Relaxed structures from a DFT study of acetylacetone (enol) adsorbed on bare θ-TaN(0001), ending in Ta

They can include metastable forms and reference structures, such as a clean host or a free molecule. Learned potentials proposed many of the starting structures, and made any amorphous part.

A slab (C5H8N36O2Ta48), relaxed in r2SCAN+rVV10 with the first 36 atoms held:
99
Lattice="10.1499 0 0 -5.0749 8.79 0 0 0 30" pbc="T T F"
Ta 0 0 5
Ta 5.075 0 5
Ta 2.537 1.465 5
Ta 7.612 1.465 5
Ta 0 2.93 5
Ta 5.075 2.93 5
Ta -2.537 4.395 5
Ta 2.537 4.395 5
Ta 0 5.86 5
Ta 5.075 5.86 5
Ta -2.537 7.325 5
Ta 2.537 7.325 5
N 3.383 0 6.44
N 8.458 0 6.44
N 0.846 1.465 6.44
N 5.921 1.465 6.44
N -1.692 2.93 6.44
N 3.383 2.93 6.44
N 0.846 4.395 6.44
N 5.921 4.395 6.44
N -1.692 5.86 6.44
N 3.383 5.86 6.44
N -4.229 7.325 6.44
N 0.846 7.325 6.44
Ta 0 0 7.88
Ta 5.075 0 7.88
Ta 2.537 1.465 7.88
Ta 7.612 1.465 7.88
Ta 0 2.93 7.88
Ta 5.075 2.93 7.88
Ta -2.537 4.395 7.88
Ta 2.537 4.395 7.88
Ta 0 5.86 7.88
Ta 5.075 5.86 7.88
Ta -2.537 7.325 7.88
Ta 2.537 7.325 7.88
N 0.844 1.464 9.316
N 5.921 1.46 9.322
N 3.382 2.931 9.315
N 8.455 2.925 9.319
N 0.843 4.398 9.322
N 5.921 4.394 9.317
N -1.689 5.861 9.324
N 3.381 5.863 9.32
N -4.225 7.324 9.318
N 0.844 7.324 9.329
N -1.69 8.787 9.321
N 3.379 8.788 9.322
Ta 2.537 1.466 10.757
Ta 7.608 1.458 10.773
Ta -0.005 2.93 10.762
Ta 5.074 2.929 10.758
Ta -2.535 4.393 10.764
Ta 2.533 4.402 10.763
Ta 0.002 5.863 10.788
Ta 5.078 5.863 10.761
Ta -2.531 7.323 10.773
Ta 2.532 7.324 10.781
Ta 0.002 8.784 10.78
Ta 5.075 8.788 10.761
N 3.369 0.002 12.178
N 0.844 1.468 12.16
N 5.924 1.473 12.179
N 3.373 2.943 12.158
N 8.45 2.912 12.181
N 0.839 4.39 12.189
N 5.921 4.392 12.161
N -1.692 5.858 12.192
N 3.39 5.867 12.185
N -4.215 7.323 12.181
N 0.852 7.312 12.221
N 3.38 8.78 12.192
Ta 2.507 1.501 13.618
Ta -0.003 2.902 13.623
Ta 5.051 2.967 13.619
Ta 2.55 4.375 13.621
Ta 7.603 4.369 13.617
Ta 5.101 5.85 13.619
Ta -5.052 8.785 13.611
Ta 5.021 0.082 13.696
Ta 7.589 1.442 13.695
Ta -2.521 7.342 13.7
Ta 2.616 7.304 13.725
Ta -0.012 5.792 13.775
C -0.681 7.411 15.586
C 1.515 8.745 15.574
H 7.992 1.774 15.693
O 0.053 6.194 15.717
H -2.953 7.011 15.682
O 2.247 7.476 15.815
C 0.081 8.634 15.871
H 1.546 6.8 16.044
C 7.301 1.081 16.279
C -2.026 7.344 16.267
H 4.731 0.559 16.564
H -2.295 8.297 16.719
H 6.588 1.749 16.762
H 7.991 0.662 17.014
H -1.989 6.557 17.023

A slab (C5H8N36O2Ta48), relaxed in rev-vdW-DF2 with the first 36 atoms held:
99
Lattice="10.1844 0 0 -5.0922 8.8199 0 0 0 30.102" pbc="T T F"
Ta 0 0 5.017
Ta 5.092 0 5.017
Ta 2.546 1.47 5.017
Ta 7.638 1.47 5.017
Ta 0 2.94 5.017
Ta 5.092 2.94 5.017
Ta -2.546 4.41 5.017
Ta 2.546 4.41 5.017
Ta 0 5.88 5.017
Ta 5.092 5.88 5.017
Ta -2.546 7.35 5.017
Ta 2.546 7.35 5.017
N 3.394 0 6.462
N 8.487 0 6.462
N 0.849 1.47 6.462
N 5.941 1.47 6.462
N -1.698 2.94 6.462
N 3.395 2.94 6.462
N 0.849 4.41 6.462
N 5.941 4.41 6.462
N -1.698 5.88 6.462
N 3.394 5.88 6.462
N -4.243 7.35 6.462
N 0.849 7.35 6.462
Ta 0 0 7.907
Ta 5.092 0 7.907
Ta 2.546 1.47 7.907
Ta 7.638 1.47 7.907
Ta 0 2.94 7.907
Ta 5.092 2.94 7.907
Ta -2.546 4.41 7.907
Ta 2.546 4.41 7.907
Ta 0 5.88 7.907
Ta 5.092 5.88 7.907
Ta -2.546 7.35 7.907
Ta 2.546 7.35 7.907
N 3.393 -0.001 9.354
N 8.486 0 9.353
N 0.851 1.47 9.354
N 5.939 1.472 9.353
N -1.697 2.943 9.356
N 3.395 2.941 9.357
N 0.85 4.41 9.356
N 5.941 4.41 9.359
N -1.699 5.876 9.357
N 3.395 5.878 9.355
N 0.847 7.349 9.354
N 5.94 7.346 9.354
Ta 5.085 0.002 10.799
Ta 2.547 1.469 10.804
Ta 7.639 1.475 10.796
Ta 0.006 2.941 10.806
Ta 5.094 2.943 10.806
Ta 2.547 4.41 10.805
Ta 7.637 4.409 10.815
Ta 0.001 5.877 10.806
Ta 5.09 5.877 10.813
Ta -2.548 7.344 10.803
Ta 2.543 7.35 10.799
Ta -5.091 8.819 10.797
N 8.479 0.003 12.206
N 0.858 1.463 12.223
N 5.945 1.462 12.221
N -1.689 2.94 12.232
N 3.397 2.937 12.246
N 0.853 4.412 12.237
N -1.696 5.865 12.234
N 3.374 5.884 12.227
N -4.237 7.364 12.213
N 0.841 7.354 12.22
N -1.704 8.81 12.223
N 5.95 4.402 12.251
Ta 0.011 0.022 13.676
Ta 7.659 1.43 13.666
Ta 2.536 1.458 13.693
Ta -0.035 2.932 13.685
Ta 5.127 2.879 13.688
Ta 2.541 4.431 13.744
Ta 7.638 4.39 13.731
Ta -0.032 5.862 13.691
Ta 5.069 5.99 13.717
Ta -2.535 7.367 13.683
Ta 2.52 7.375 13.672
Ta 0.017 8.783 13.676
O 3.512 2.795 15.05
O 6.115 3.857 15.464
C 3.004 3.947 15.824
C 3.936 5.09 15.754
C 5.425 5.173 15.757
H 6.273 3.268 16.242
H 3.516 5.914 16.348
H 1.535 2.772 16.839
H -3.016 5.958 16.762
C 6.091 5.813 16.944
C 2.285 3.546 17.069
H 5.647 6.803 17.119
H 1.757 4.419 17.479
H 2.975 3.159 17.843
H 5.955 5.208 17.865

A slab (C5H8N36O2Ta48), relaxed in vdW-DF2 with the first 36 atoms held:
99
Lattice="10.427 0 0 -5.2135 9.03 0 0 0 30.819" pbc="T T F"
Ta 0 0 5.137
Ta 5.214 0 5.137
Ta 2.606 1.505 5.137
Ta 7.82 1.505 5.137
Ta 0 3.01 5.137
Ta 5.214 3.01 5.137
Ta -2.606 4.515 5.137
Ta 2.606 4.515 5.137
Ta 0 6.02 5.137
Ta 5.213 6.02 5.137
Ta -2.606 7.525 5.137
Ta 2.606 7.525 5.137
N 3.475 0 6.616
N 8.689 0 6.616
N 0.869 1.505 6.616
N 6.083 1.505 6.616
N -1.738 3.01 6.616
N 3.475 3.01 6.616
N 0.869 4.515 6.616
N 6.083 4.515 6.616
N -1.738 6.02 6.616
N 3.475 6.02 6.616
N -4.345 7.525 6.616
N 0.869 7.525 6.616
Ta 0 0 8.095
Ta 5.214 0 8.095
Ta 2.606 1.505 8.095
Ta 7.82 1.505 8.095
Ta 0 3.01 8.095
Ta 5.214 3.01 8.095
Ta -2.606 4.515 8.095
Ta 2.606 4.515 8.095
Ta 0 6.02 8.095
Ta 5.213 6.02 8.095
Ta -2.606 7.525 8.095
Ta 2.606 7.525 8.095
N 3.473 -0.001 9.575
N 8.689 0 9.574
N 0.871 1.505 9.575
N 6.08 1.507 9.574
N -1.738 3.013 9.577
N 3.476 3.012 9.58
N 0.871 4.514 9.577
N 6.081 4.515 9.583
N -1.741 6.016 9.578
N 3.477 6.017 9.579
N 0.867 7.524 9.574
N 6.081 7.52 9.577
Ta 5.205 0.004 11.054
Ta 2.608 1.505 11.063
Ta 7.821 1.51 11.051
Ta 0.009 3.01 11.062
Ta 5.215 3.015 11.068
Ta 2.61 4.516 11.071
Ta 7.818 4.512 11.072
Ta 0.001 6.017 11.06
Ta 5.211 6.013 11.079
Ta -2.611 7.518 11.061
Ta 2.604 7.525 11.055
Ta -5.213 9.027 11.055
N 8.68 0.007 12.484
N 0.882 1.495 12.506
N 6.085 1.5 12.499
N -1.724 3.009 12.509
N 3.479 3.005 12.544
N 0.875 4.521 12.515
N 6.093 4.496 12.548
N -1.736 6.002 12.513
N 3.459 6.023 12.516
N -4.345 7.531 12.501
N 0.858 7.534 12.495
N -1.75 9.019 12.503
Ta 0.017 0.023 14.007
Ta 2.601 1.486 14.03
Ta 7.851 1.46 13.993
Ta 5.257 2.925 14.023
Ta -0.04 3.001 14.01
Ta -0.038 6.007 14.013
Ta -2.595 7.549 14.012
Ta 2.573 7.56 13.993
Ta 0.02 8.987 14.001
Ta -2.58 4.494 14.054
Ta 2.558 4.567 14.102
Ta 5.169 6.159 14.081
O 3.654 2.79 15.437
O 6.254 3.985 15.814
C 3.095 3.964 16.195
C 4.006 5.11 16.245
C 5.47 5.306 16.162
H 6.422 3.388 16.579
H 3.554 5.9 16.842
H 1.586 2.77 17.164
H -3.223 6.134 17.164
C 2.329 3.528 17.422
C 6.148 5.939 17.364
H 5.668 6.895 17.584
H 1.804 4.387 17.847
H 3 3.119 18.19
H 6.061 5.302 18.259
